Relaxed structures: Ca3GaO

Biaxial strain was applied to Ca3GaO in the (001) plane. Positive strain is tensile. Indices refer to the conventional cell of the ordered crystal (Pm-3m). The atoms and the rest of the lattice relaxed, so that the only stress is the imposed one.

Ca3GaO (Pm-3m), relaxed in TM (VASP):
{"group": "Pm-3m", "cell": {"a": 4.768}, "sites": [["Ca", "3c", 0, 0.5, 0.5], ["Ga", "1a", 0, 0, 0], ["O", "1b", 0.5, 0.5, 0.5]]}

Ca3GaO (Pm-3m), relaxed in HSEsol (our DFT code):
{"group": "Pm-3m", "cell": {"a": 4.747}, "sites": [["Ca", "3c", 0, 0.5, 0.5], ["Ga", "1a", 0, 0, 0], ["O", "1b", 0.5, 0.5, 0.5]]}

Ca3GaO (Pm-3m), -1.6% biaxial strain in the (001) plane, relaxed in r2SCAN (our DFT code) (doubtful: the k-mesh, or the interpolation on it, may be too coarse):
{"group": "P4/mmm", "cell": {"a": 4.698, "c": 4.84}, "sites": [["Ca", "1c", 0.5, 0.5, 0], ["Ca", "2e", 0, 0.5, 0.5], ["Ga", "1a", 0, 0, 0], ["O", "1d", 0.5, 0.5, 0.5]]}

Ca3GaO (Pm-3m), -1.6% biaxial strain in the (001) plane, relaxed in PBEsol (our DFT code) (doubtful: the k-mesh, or the interpolation on it, may be too coarse):
{"group": "P4/mmm", "cell": {"a": 4.662, "c": 4.811}, "sites": [["Ca", "1c", 0.5, 0.5, 0], ["Ca", "2e", 0, 0.5, 0.5], ["Ga", "1a", 0, 0, 0], ["O", "1d", 0.5, 0.5, 0.5]]}

Ca3GaO (Pm-3m), -1.6% biaxial strain in the (001) plane, relaxed in LDA (Quantum ESPRESSO) (doubtful: the k-mesh, or the interpolation on it, may be too coarse):
{"group": "P4/mmm", "cell": {"a": 4.59, "c": 4.74}, "sites": [["Ca", "1c", 0.5, 0.5, 0], ["Ca", "2e", 0, 0.5, 0.5], ["Ga", "1a", 0, 0, 0], ["O", "1d", 0.5, 0.5, 0.5]]}

Ca3GaO (Pm-3m), -1.6% biaxial strain in the (001) plane, relaxed in TM (VASP) (doubtful: the k-mesh, or the interpolation on it, may be too coarse):
{"group": "P4/mmm", "cell": {"a": 4.692, "c": 4.843}, "sites": [["Ca", "1c", 0.5, 0.5, 0], ["Ca", "2e", 0, 0.5, 0.5], ["Ga", "1a", 0, 0, 0], ["O", "1d", 0.5, 0.5, 0.5]]}

Ca3GaO (Pm-3m), -1.6% biaxial strain in the (001) plane, relaxed in r2SCAN+rVV10 (VASP) (doubtful: the k-mesh, or the interpolation on it, may be too coarse):
{"group": "P4/mmm", "cell": {"a": 4.69, "c": 4.833}, "sites": [["Ca", "1c", 0.5, 0.5, 0], ["Ca", "2e", 0, 0.5, 0.5], ["Ga", "1a", 0, 0, 0], ["O", "1d", 0.5, 0.5, 0.5]]}

Ca3GaO (Pm-3m), -1.6% biaxial strain in the (001) plane, relaxed in HSE06 (our DFT code) (doubtful: the k-mesh, or the interpolation on it, may be too coarse):
{"group": "P4/mmm", "cell": {"a": 4.721, "c": 4.842}, "sites": [["Ca", "1c", 0.5, 0.5, 0], ["Ca", "2e", 0, 0.5, 0.5], ["Ga", "1a", 0, 0, 0], ["O", "1d", 0.5, 0.5, 0.5]]}

Ca3GaO (Pm-3m), -1.6% biaxial strain in the (001) plane, relaxed in HSEsol (our DFT code) (doubtful: the k-mesh, or the interpolation on it, may be too coarse):
{"group": "P4/mmm", "cell": {"a": 4.671, "c": 4.792}, "sites": [["Ca", "1c", 0.5, 0.5, 0], ["Ca", "2e", 0, 0.5, 0.5], ["Ga", "1a", 0, 0, 0], ["O", "1d", 0.5, 0.5, 0.5]]}

Ca3GaO (Pm-3m), -0.8% biaxial strain in the (001) plane, relaxed in r2SCAN (our DFT code) (doubtful: the k-mesh, or the interpolation on it, may be too coarse):
{"group": "P4/mmm", "cell": {"a": 4.736, "c": 4.805}, "sites": [["Ca", "1c", 0.5, 0.5, 0], ["Ca", "2e", 0, 0.5, 0.5], ["Ga", "1a", 0, 0, 0], ["O", "1d", 0.5, 0.5, 0.5]]}

Ca3GaO (Pm-3m), -0.8% biaxial strain in the (001) plane, relaxed in PBEsol (our DFT code) (doubtful: the k-mesh, or the interpolation on it, may be too coarse):
{"group": "P4/mmm", "cell": {"a": 4.7, "c": 4.772}, "sites": [["Ca", "1c", 0.5, 0.5, 0], ["Ca", "2e", 0, 0.5, 0.5], ["Ga", "1a", 0, 0, 0], ["O", "1d", 0.5, 0.5, 0.5]]}

Ca3GaO (Pm-3m), -0.8% biaxial strain in the (001) plane, relaxed in LDA (Quantum ESPRESSO) (doubtful: the k-mesh, or the interpolation on it, may be too coarse):
{"group": "P4/mmm", "cell": {"a": 4.628, "c": 4.7}, "sites": [["Ca", "1c", 0.5, 0.5, 0], ["Ca", "2e", 0, 0.5, 0.5], ["Ga", "1a", 0, 0, 0], ["O", "1d", 0.5, 0.5, 0.5]]}

Ca3GaO (Pm-3m), -0.8% biaxial strain in the (001) plane, relaxed in TM (VASP) (doubtful: the k-mesh, or the interpolation on it, may be too coarse):
{"group": "P4/mmm", "cell": {"a": 4.73, "c": 4.798}, "sites": [["Ca", "1c", 0.5, 0.5, 0], ["Ca", "2e", 0, 0.5, 0.5], ["Ga", "1a", 0, 0, 0], ["O", "1d", 0.5, 0.5, 0.5]]}

Ca3GaO (Pm-3m), -0.8% biaxial strain in the (001) plane, relaxed in r2SCAN+rVV10 (VASP) (doubtful: the k-mesh, or the interpolation on it, may be too coarse):
{"group": "P4/mmm", "cell": {"a": 4.729, "c": 4.798}, "sites": [["Ca", "1c", 0.5, 0.5, 0], ["Ca", "2e", 0, 0.5, 0.5], ["Ga", "1a", 0, 0, 0], ["O", "1d", 0.5, 0.5, 0.5]]}

Ca3GaO (Pm-3m), -0.8% biaxial strain in the (001) plane, relaxed in HSE06 (our DFT code) (doubtful: the k-mesh, or the interpolation on it, may be too coarse):
{"group": "P4/mmm", "cell": {"a": 4.759, "c": 4.819}, "sites": [["Ca", "1c", 0.5, 0.5, 0], ["Ca", "2e", 0, 0.5, 0.5], ["Ga", "1a", 0, 0, 0], ["O", "1d", 0.5, 0.5, 0.5]]}

Ca3GaO (Pm-3m), -0.8% biaxial strain in the (001) plane, relaxed in HSEsol (our DFT code) (doubtful: the k-mesh, or the interpolation on it, may be too coarse):
{"group": "P4/mmm", "cell": {"a": 4.709, "c": 4.768}, "sites": [["Ca", "1c", 0.5, 0.5, 0], ["Ca", "2e", 0, 0.5, 0.5], ["Ga", "1a", 0, 0, 0], ["O", "1d", 0.5, 0.5, 0.5]]}

Ca3GaO (Pm-3m), +0.8% biaxial strain in the (001) plane, relaxed in r2SCAN (our DFT code) (doubtful: the k-mesh, or the interpolation on it, may be too coarse):
{"group": "P4/mmm", "cell": {"a": 4.812, "c": 4.741}, "sites": [["Ca", "1c", 0.5, 0.5, 0], ["Ca", "2e", 0, 0.5, 0.5], ["Ga", "1a", 0, 0, 0], ["O", "1d", 0.5, 0.5, 0.5]]}

Ca3GaO (Pm-3m), +0.8% biaxial strain in the (001) plane, relaxed in PBEsol (our DFT code) (doubtful: the k-mesh, or the interpolation on it, may be too coarse):
{"group": "P4/mmm", "cell": {"a": 4.776, "c": 4.705}, "sites": [["Ca", "1c", 0.5, 0.5, 0], ["Ca", "2e", 0, 0.5, 0.5], ["Ga", "1a", 0, 0, 0], ["O", "1d", 0.5, 0.5, 0.5]]}

Ca3GaO (Pm-3m), +0.8% biaxial strain in the (001) plane, relaxed in LDA (Quantum ESPRESSO) (doubtful: the k-mesh, or the interpolation on it, may be too coarse):
{"group": "P4/mmm", "cell": {"a": 4.702, "c": 4.631}, "sites": [["Ca", "1c", 0.5, 0.5, 0], ["Ca", "2e", 0, 0.5, 0.5], ["Ga", "1a", 0, 0, 0], ["O", "1d", 0.5, 0.5, 0.5]]}

Ca3GaO (Pm-3m), +0.8% biaxial strain in the (001) plane, relaxed in TM (VASP) (doubtful: the k-mesh, or the interpolation on it, may be too coarse):
{"group": "P4/mmm", "cell": {"a": 4.806, "c": 4.747}, "sites": [["Ca", "1c", 0.5, 0.5, 0], ["Ca", "2e", 0, 0.5, 0.5], ["Ga", "1a", 0, 0, 0], ["O", "1d", 0.5, 0.5, 0.5]]}

Ca3GaO (Pm-3m), +0.8% biaxial strain in the (001) plane, relaxed in r2SCAN+rVV10 (VASP) (doubtful: the k-mesh, or the interpolation on it, may be too coarse):
{"group": "P4/mmm", "cell": {"a": 4.805, "c": 4.735}, "sites": [["Ca", "1c", 0.5, 0.5, 0], ["Ca", "2e", 0, 0.5, 0.5], ["Ga", "1a", 0, 0, 0], ["O", "1d", 0.5, 0.5, 0.5]]}

Ca3GaO (Pm-3m), +0.8% biaxial strain in the (001) plane, relaxed in HSE06 (our DFT code) (doubtful: the k-mesh, or the interpolation on it, may be too coarse):
{"group": "P4/mmm", "cell": {"a": 4.836, "c": 4.777}, "sites": [["Ca", "1c", 0.5, 0.5, 0], ["Ca", "2e", 0, 0.5, 0.5], ["Ga", "1a", 0, 0, 0], ["O", "1d", 0.5, 0.5, 0.5]]}

Ca3GaO (Pm-3m), +0.8% biaxial strain in the (001) plane, relaxed in HSEsol (our DFT code) (doubtful: the k-mesh, or the interpolation on it, may be too coarse):
{"group": "P4/mmm", "cell": {"a": 4.785, "c": 4.728}, "sites": [["Ca", "1c", 0.5, 0.5, 0], ["Ca", "2e", 0, 0.5, 0.5], ["Ga", "1a", 0, 0, 0], ["O", "1d", 0.5, 0.5, 0.5]]}

Ca3GaO (Pm-3m), +1.6% biaxial strain in the (001) plane, relaxed in r2SCAN (our DFT code) (doubtful: the k-mesh, or the interpolation on it, may be too coarse):
{"group": "P4/mmm", "cell": {"a": 4.85, "c": 4.707}, "sites": [["Ca", "1c", 0.5, 0.5, 0], ["Ca", "2e", 0, 0.5, 0.5], ["Ga", "1a", 0, 0, 0], ["O", "1d", 0.5, 0.5, 0.5]]}

Ca3GaO (Pm-3m), +1.6% biaxial strain in the (001) plane, relaxed in PBEsol (our DFT code) (doubtful: the k-mesh, or the interpolation on it, may be too coarse):
{"group": "P4/mmm", "cell": {"a": 4.814, "c": 4.669}, "sites": [["Ca", "1c", 0.5, 0.5, 0], ["Ca", "2e", 0, 0.5, 0.5], ["Ga", "1a", 0, 0, 0], ["O", "1d", 0.5, 0.5, 0.5]]}

Ca3GaO (Pm-3m), +1.6% biaxial strain in the (001) plane, relaxed in LDA (Quantum ESPRESSO) (doubtful: the k-mesh, or the interpolation on it, may be too coarse):
{"group": "P4/mmm", "cell": {"a": 4.74, "c": 4.595}, "sites": [["Ca", "1c", 0.5, 0.5, 0], ["Ca", "2e", 0, 0.5, 0.5], ["Ga", "1a", 0, 0, 0], ["O", "1d", 0.5, 0.5, 0.5]]}

Ca3GaO (Pm-3m), +1.6% biaxial strain in the (001) plane, relaxed in TM (VASP) (doubtful: the k-mesh, or the interpolation on it, may be too coarse):
{"group": "P4/mmm", "cell": {"a": 4.844, "c": 4.721}, "sites": [["Ca", "1c", 0.5, 0.5, 0], ["Ca", "2e", 0, 0.5, 0.5], ["Ga", "1a", 0, 0, 0], ["O", "1d", 0.5, 0.5, 0.5]]}

Ca3GaO (Pm-3m), +1.6% biaxial strain in the (001) plane, relaxed in r2SCAN+rVV10 (VASP) (doubtful: the k-mesh, or the interpolation on it, may be too coarse):
{"group": "P4/mmm", "cell": {"a": 4.843, "c": 4.703}, "sites": [["Ca", "1c", 0.5, 0.5, 0], ["Ca", "2e", 0, 0.5, 0.5], ["Ga", "1a", 0, 0, 0], ["O", "1d", 0.5, 0.5, 0.5]]}

Ca3GaO (Pm-3m), +1.6% biaxial strain in the (001) plane, relaxed in HSE06 (our DFT code) (doubtful: the k-mesh, or the interpolation on it, may be too coarse):
{"group": "P4/mmm", "cell": {"a": 4.874, "c": 4.757}, "sites": [["Ca", "1c", 0.5, 0.5, 0], ["Ca", "2e", 0, 0.5, 0.5], ["Ga", "1a", 0, 0, 0], ["O", "1d", 0.5, 0.5, 0.5]]}

Ca3GaO (Pm-3m), +1.6% biaxial strain in the (001) plane, relaxed in HSEsol (our DFT code) (doubtful: the k-mesh, or the interpolation on it, may be too coarse):
{"group": "P4/mmm", "cell": {"a": 4.823, "c": 4.708}, "sites": [["Ca", "1c", 0.5, 0.5, 0], ["Ca", "2e", 0, 0.5, 0.5], ["Ga", "1a", 0, 0, 0], ["O", "1d", 0.5, 0.5, 0.5]]}

Ca3GaO (Pm-3m), +1.6% biaxial strain in the (001) plane, other dimensions held, relaxed in r2SCAN (our DFT code):
{"group": "P4/mmm", "cell": {"a": 4.85, "c": 4.774}, "sites": [["Ca", "1c", 0.5, 0.5, 0], ["Ca", "2e", 0, 0.5, 0.5], ["Ga", "1a", 0, 0, 0], ["O", "1d", 0.5, 0.5, 0.5]]}

Ca3GaO (Pm-3m), +1.6% biaxial strain in the (001) plane, other dimensions held, relaxed in PBEsol (our DFT code):
{"group": "P4/mmm", "cell": {"a": 4.814, "c": 4.738}, "sites": [["Ca", "1c", 0.5, 0.5, 0], ["Ca", "2e", 0, 0.5, 0.5], ["Ga", "1a", 0, 0, 0], ["O", "1d", 0.5, 0.5, 0.5]]}

Ca3GaO (Pm-3m), +1.6% biaxial strain in the (001) plane, other dimensions held, relaxed in LDA (Quantum ESPRESSO):
{"group": "P4/mmm", "cell": {"a": 4.74, "c": 4.665}, "sites": [["Ca", "1c", 0.5, 0.5, 0], ["Ca", "2e", 0, 0.5, 0.5], ["Ga", "1a", 0, 0, 0], ["O", "1d", 0.5, 0.5, 0.5]]}

Ca3GaO (Pm-3m), +1.6% biaxial strain in the (001) plane, other dimensions held, relaxed in TM (VASP):
{"group": "P4/mmm", "cell": {"a": 4.844, "c": 4.768}, "sites": [["Ca", "1c", 0.5, 0.5, 0], ["Ca", "2e", 0, 0.5, 0.5], ["Ga", "1a", 0, 0, 0], ["O", "1d", 0.5, 0.5, 0.5]]}

Ca3GaO (Pm-3m), +1.6% biaxial strain in the (001) plane, other dimensions held, relaxed in r2SCAN+rVV10 (VASP):
{"group": "P4/mmm", "cell": {"a": 4.843, "c": 4.767}, "sites": [["Ca", "1c", 0.5, 0.5, 0], ["Ca", "2e", 0, 0.5, 0.5], ["Ga", "1a", 0, 0, 0], ["O", "1d", 0.5, 0.5, 0.5]]}

Ca3GaO (Pm-3m), +1.6% biaxial strain in the (001) plane, other dimensions held, relaxed in HSE06 (our DFT code):
{"group": "P4/mmm", "cell": {"a": 4.874, "c": 4.797}, "sites": [["Ca", "1c", 0.5, 0.5, 0], ["Ca", "2e", 0, 0.5, 0.5], ["Ga", "1a", 0, 0, 0], ["O", "1d", 0.5, 0.5, 0.5]]}

Ca3GaO (Pm-3m), +1.6% biaxial strain in the (001) plane, other dimensions held, relaxed in HSEsol (our DFT code):
{"group": "P4/mmm", "cell": {"a": 4.823, "c": 4.747}, "sites": [["Ca", "1c", 0.5, 0.5, 0], ["Ca", "2e", 0, 0.5, 0.5], ["Ga", "1a", 0, 0, 0], ["O", "1d", 0.5, 0.5, 0.5]]}
